Relaxed structures from a DFT study of an interstitial N2 molecule in amorphous In-Ga-Zn oxide (In:Ga:Zn = 3:1:2)

They can include metastable forms and reference structures, such as a clean host or a free molecule. Learned potentials proposed many of the starting structures, and made any amorphous part.

A periodic cell (Ga12In36N2O96Zn24), relaxed in r2SCAN:
170
Lattice="12.8884 0 0 0 12.8884 0 0 0 12.8884" pbc="T T T"
Zn 3.46 1.101 0.027
In 10.529 2.079 0.022
In 9.182 5.218 0.052
O 3.423 5.79 0.094
In 0.584 12.335 0.132
O 9.817 10.331 0.186
O 9.141 0.28 0.308
O 10.59 6.973 0.302
O 4.359 2.818 0.455
In 6.513 3.008 0.513
O 12.759 9.918 0.459
O 8.612 2.775 0.797
O 4.824 10.434 1.133
O 1.97 1.057 1.224
O 0.53 7.214 1.156
O 0.294 4.487 1.302
O 7.967 7.572 1.35
In 6.439 9.115 1.44
Zn 11.21 10.825 1.387
Ga 5.693 12.232 1.418
In 0.322 2.403 1.581
Zn 6.513 6.039 1.598
O 7.392 11.399 1.594
O 5.068 7.403 1.679
In 1.451 9.079 1.652
Ga 8.422 1.231 1.839
In 11.792 6.013 1.898
O 12.367 12.43 1.891
O 6.564 1.121 1.973
O 9.812 5.178 2.068
O 2.183 11.021 2.068
O 11.152 2.217 2.19
O 6.001 4.234 2.199
Zn 4.156 3.595 2.305
O 3.038 5.048 2.789
Zn 2.965 0.946 2.916
O 4.597 12.435 2.937
In 9.052 6.99 3.122
O 11.072 7.607 3.164
O 2.808 8.54 3.228
In 4.012 10.373 3.178
O 10.459 10.983 3.184
O 9.118 0.393 3.302
Zn 11.066 0.424 3.321
O 6.101 9.679 3.411
O 1.159 2.527 3.473
In 8.385 11.066 3.45
In 0.768 11.739 3.483
O 8.293 3.031 3.597
In 10.277 3.726 3.618
In 3.864 6.74 3.59
O 0.192 9.704 3.584
O 7.09 6.367 3.665
O 4.209 2.228 3.777
In 1.311 4.611 3.827
O 12.135 4.93 3.812
In 5.815 0.81 4.029
In 6.796 4.261 4.173
O 8.776 8.993 4.173
In 11.033 9.413 4.389
O 2.238 0.035 4.458
O 1.699 6.55 4.728
O 12.399 0.091 4.769
O 9.738 5.659 4.756
Zn 11.574 6.488 4.819
In 6.767 8.306 4.788
O 7.23 12.149 4.768
Zn 8.516 1.52 4.875
In 1.396 8.693 4.986
O 5.026 4.69 5.118
O 10.291 2.201 5.216
O 4.813 7.435 5.346
O 3.688 10.309 5.254
In 0.975 1.745 5.374
Zn 3.808 3.228 5.51
O 6.703 1.918 5.566
O 1.984 3.892 5.761
O 12.046 8.08 5.77
O 1.142 10.573 6.193
In 2.999 11.983 6.245
Zn 8.702 5.81 6.283
O 7.368 7.129 6.414
O 10.866 10.539 6.426
Ga 6.669 11.479 6.401
Zn 4.219 8.93 6.484
O 6.522 9.67 6.476
O 5.175 12.586 6.534
O 7.401 4.452 6.733
In 2.144 5.954 6.681
In 12.569 12.014 6.715
O 12.576 2.817 6.753
N 11.559 5.391 6.818
In 5.682 5.813 6.782
Ga 10.865 2.15 6.93
O 2.232 8.124 6.885
O 1.473 0.503 6.983
Ga 5.693 1.426 7.059
O 4.002 2.085 7.1
N 10.574 5.392 7.311
Zn 11.003 8.698 7.321
Zn 9.734 11.761 7.428
O 11.107 0.436 7.635
O 7.871 12.044 7.684
O 3.869 5.618 7.753
In 1.116 9.459 8.038
O 9.683 2.954 8.08
In 7.317 8.426 8.054
Ga 7.913 3.476 8.19
Ga 0.502 3.637 8.177
O 0.808 5.458 8.209
O 9.454 7.947 8.222
O 4.585 9.031 8.392
O 3.098 11.819 8.428
O 6.595 2.185 8.511
In 2.762 1.141 8.629
O 12.875 11.19 8.694
O 6.25 6.678 8.832
O 12.331 8.467 8.823
O 2.087 3.14 9.045
Zn 4.396 7.252 9.177
Ga 3.81 10.394 9.333
Zn 3.131 4.765 9.427
O 10.05 11.568 9.428
O 12.218 3.126 9.547
Zn 12.744 6.562 9.481
Zn 8.075 11.34 9.542
O 7.483 9.55 9.698
In 11.515 0.354 9.796
O 0.893 0.759 9.831
O 8.136 4.358 9.79
O 10.969 5.823 9.75
Ga 9.841 7.229 9.876
O 2.117 9.709 9.89
In 10.27 3.813 10.035
In 11.489 10.217 10.03
O 4.397 1.11 10.077
Ga 5.623 2.493 10.109
O 2.991 6.554 10.18
Zn 1.311 11.726 10.207
O 4.97 4.214 10.403
In 6.711 5.764 10.71
O 10.104 1.61 10.768
O 4.782 10.706 10.843
In 0.773 2.511 10.93
Zn 2.156 8.076 10.965
O 10.624 8.606 10.982
Zn 6.146 9.264 11.02
Zn 5.506 12.578 10.998
O 8.562 6.835 11.174
O 12.272 11.798 11.245
O 7.503 12.184 11.212
O 0.519 6.973 11.296
Zn 8.342 1.062 11.351
O 6.741 2.093 11.496
O 5.49 7.5 11.545
O 1.946 3.883 11.781
O 2.28 12.02 11.912
O 10.609 4.027 12.095
Zn 3.875 4.177 12.054
In 12.146 8.133 12.47
O 7.334 9.694 12.502
O 12.603 1.583 12.566
In 9.028 8.42 12.567
Zn 3.579 10.737 12.561
O 7.081 5.059 12.723
O 2.868 8.726 12.733
In 1.384 5.623 12.812
Ga 8.335 11.415 12.811
O 4.916 12.823 12.793
Ga 4.213 7.403 12.88

A periodic cell (Ga12In36N2O96Zn24), relaxed in HSE06:
170
Lattice="12.8884 0 0 0 12.8884 0 0 0 12.8884" pbc="T T T"
In 10.529 2.096 0.035
In 9.207 5.267 0.033
Zn 3.486 1.146 0.079
O 3.395 5.787 0.11
In 0.554 12.388 0.11
O 9.798 10.319 0.182
O 9.155 0.244 0.297
O 10.589 6.986 0.291
O 4.399 2.844 0.465
In 6.55 3.02 0.516
O 12.744 9.887 0.462
O 8.618 2.717 0.839
O 0.534 7.21 1.141
O 4.818 10.432 1.14
O 1.974 1.092 1.248
O 0.245 4.488 1.222
O 7.97 7.583 1.344
In 6.418 9.101 1.436
Zn 11.206 10.809 1.375
Ga 5.676 12.212 1.425
In 0.332 2.437 1.594
Zn 6.525 6.056 1.569
In 1.441 9.081 1.642
O 7.389 11.403 1.597
O 5.056 7.393 1.664
Ga 8.412 1.142 1.809
In 11.805 6.023 1.886
O 12.372 12.414 1.878
O 6.562 1.102 1.976
O 9.828 5.194 2.049
O 2.186 11.001 2.089
O 11.169 2.222 2.191
O 6.014 4.254 2.179
Zn 4.174 3.61 2.322
O 3.045 5.047 2.846
Zn 2.98 0.927 2.941
O 4.598 12.428 2.949
In 9.063 7.005 3.105
O 11.066 7.629 3.133
O 2.776 8.547 3.23
In 4.001 10.37 3.186
O 10.442 10.984 3.171
O 9.103 0.409 3.327
Zn 11.062 0.432 3.319
O 6.054 9.621 3.396
In 8.383 11.061 3.448
O 1.131 2.555 3.502
In 0.765 11.74 3.469
In 10.29 3.747 3.599
In 3.837 6.777 3.567
O 0.183 9.722 3.6
O 8.305 3.112 3.657
O 7.114 6.387 3.655
O 4.228 2.219 3.778
O 12.159 4.949 3.779
In 1.326 4.615 3.893
In 5.836 0.801 4.017
In 6.787 4.312 4.134
O 8.763 8.999 4.157
In 11.028 9.426 4.374
O 2.219 0.024 4.465
O 9.762 5.678 4.735
O 7.163 12.074 4.732
O 12.4 0.08 4.768
Zn 11.582 6.511 4.779
O 1.677 6.562 4.75
In 6.762 8.297 4.786
Zn 8.536 1.591 4.879
In 1.37 8.7 4.992
O 10.322 2.236 5.218
O 5.071 4.652 5.157
O 4.803 7.415 5.322
O 3.677 10.319 5.255
In 0.957 1.721 5.372
Zn 3.827 3.209 5.527
O 6.721 1.833 5.585
O 12.027 8.097 5.748
O 2.011 3.908 5.791
Zn 8.674 5.778 6.222
O 1.14 10.574 6.213
In 2.994 11.979 6.258
O 7.357 7.115 6.407
O 10.871 10.552 6.409
Ga 6.659 11.449 6.394
Zn 4.211 8.918 6.464
O 6.522 9.638 6.476
O 5.171 12.541 6.602
In 2.158 5.975 6.689
In 12.572 12.01 6.716
O 12.599 2.807 6.767
O 7.408 4.447 6.774
N 11.568 5.374 6.82
In 5.696 5.796 6.794
Ga 10.883 2.158 6.936
O 2.209 8.134 6.877
O 1.482 0.503 6.977
Ga 5.71 1.383 7.081
O 4.025 2.053 7.105
N 10.588 5.393 7.302
Zn 11.001 8.714 7.308
Zn 9.745 11.769 7.426
O 11.12 0.442 7.638
O 7.877 12.012 7.659
O 3.881 5.646 7.751
In 7.328 8.408 8.046
In 1.109 9.464 8.041
O 9.699 2.951 8.092
Ga 7.926 3.466 8.212
Ga 0.528 3.647 8.176
O 0.824 5.468 8.201
O 9.453 7.975 8.232
O 4.548 9.036 8.38
O 3.066 11.826 8.449
O 6.609 2.174 8.523
In 2.768 1.149 8.628
O 12.863 11.191 8.695
O 6.26 6.678 8.84
O 12.326 8.48 8.81
O 2.103 3.139 9.04
Zn 4.399 7.256 9.164
Ga 3.793 10.395 9.331
Zn 3.155 4.766 9.423
O 10.051 11.561 9.422
Zn 12.735 6.561 9.47
Zn 8.07 11.326 9.527
O 12.239 3.186 9.558
O 7.445 9.549 9.675
In 11.504 0.339 9.797
O 0.871 0.778 9.833
O 8.149 4.353 9.805
O 10.958 5.836 9.751
Ga 9.849 7.251 9.875
O 2.105 9.699 9.88
In 10.281 3.823 10.033
In 11.489 10.222 10.026
O 4.41 1.111 10.068
Ga 5.639 2.486 10.121
O 3.018 6.55 10.202
Zn 1.306 11.74 10.197
O 4.988 4.205 10.416
In 6.729 5.765 10.708
O 10.127 1.602 10.782
O 4.762 10.699 10.841
In 0.759 2.521 10.927
Zn 2.157 8.072 10.959
O 10.639 8.619 10.982
Zn 6.136 9.259 11.019
Zn 5.488 12.569 11.012
O 8.568 6.858 11.171
O 12.255 11.801 11.241
O 7.499 12.173 11.205
O 0.517 6.973 11.289
Zn 8.354 1.046 11.354
O 6.757 2.091 11.511
O 5.5 7.485 11.561
O 1.951 3.867 11.775
O 2.233 11.999 11.925
O 10.567 4.019 12.088
Zn 3.877 4.186 12.061
In 12.148 8.123 12.462
O 7.32 9.685 12.512
O 12.605 1.605 12.581
In 9.024 8.428 12.565
Zn 3.561 10.741 12.568
O 7.124 5.058 12.715
O 2.865 8.717 12.732
In 1.371 5.615 12.78
Ga 8.319 11.396 12.802
O 4.887 12.81 12.807
Ga 4.198 7.389 12.867
